Relaxed crystal structures

EuFe4Al8 (I4/mmm), relaxed in r2SCAN:
{"group": "I4/mmm", "cell": {"a": 8.799, "c": 5.015}, "sites": [["Eu", "2a", 0, 0, 0], ["Fe", "8f", 0.25, 0.25, 0.25], ["Al", "8i", 0.3421, 0, 0], ["Al", "8j", 0.2747, 0.5, 0]]}

YFe4Al8 (I4/mmm), relaxed in PBE:
{"group": "I4/mmm", "cell": {"a": 8.702, "c": 5.022}, "sites": [["Y", "2a", 0, 0, 0], ["Fe", "8f", 0.25, 0.25, 0.25], ["Al", "8i", 0.3404, 0, 0], ["Al", "8j", 0.2787, 0.5, 0]]}

MoFe4Al8 (I4/mmm), relaxed in r2SCAN:
{"group": "I4/mmm", "cell": {"a": 8.481, "c": 4.943}, "sites": [["Mo", "2a", 0, 0, 0], ["Fe", "8f", 0.25, 0.25, 0.25], ["Al", "8i", 0.3248, 0, 0], ["Al", "8j", 0.2854, 0.5, 0]]}

SrFe4Al8 (I4/mmm), relaxed in r2SCAN:
{"group": "I4/mmm", "cell": {"a": 8.887, "c": 5.052}, "sites": [["Sr", "2a", 0, 0, 0], ["Fe", "8f", 0.25, 0.25, 0.25], ["Al", "8i", 0.343, 0, 0], ["Al", "8j", 0.2694, 0.5, 0]]}

YFe4Zn8 (I4/mmm), relaxed in r2SCAN:
{"group": "I4/mmm", "cell": {"a": 8.72, "c": 5}, "sites": [["Y", "2a", 0, 0, 0], ["Fe", "8f", 0.25, 0.25, 0.25], ["Zn", "8i", 0.343, 0, 0], ["Zn", "8j", 0.2717, 0.5, 0]]}

YFe4Al4Si4 (I4/mmm), relaxed in r2SCAN:
{"group": "I4/mmm", "cell": {"a": 8.474, "c": 4.864}, "sites": [["Y", "2a", 0, 0, 0], ["Fe", "8f", 0.25, 0.25, 0.25], ["Al", "8i", 0.3469, 0, 0], ["Si", "8j", 0.2796, 0.5, 0]]}

ZrFe4Zn4Al4 (I4/mmm), relaxed in r2SCAN:
{"group": "I4/mmm", "cell": {"a": 8.655, "c": 4.902}, "sites": [["Zr", "2a", 0, 0, 0], ["Fe", "8f", 0.25, 0.25, 0.25], ["Al", "8i", 0.3375, 0, 0], ["Zn", "8j", 0.2836, 0.5, 0]]}

ZrFe4Be4Al4 (I4/mmm), relaxed in r2SCAN:
{"group": "I4/mmm", "cell": {"a": 8.236, "c": 4.734}, "sites": [["Zr", "2a", 0, 0, 0], ["Fe", "8f", 0.25, 0.25, 0.25], ["Al", "8i", 0.3397, 0, 0], ["Be", "8j", 0.2855, 0.5, 0]]}

ZrFe4Ga4Al4 (I4/mmm), relaxed in r2SCAN:
{"group": "I4/mmm", "cell": {"a": 8.562, "c": 5.017}, "sites": [["Zr", "2a", 0, 0, 0], ["Fe", "8f", 0.25, 0.25, 0.25], ["Ga", "8i", 0.3338, 0, 0], ["Al", "8j", 0.2818, 0.5, 0]]}
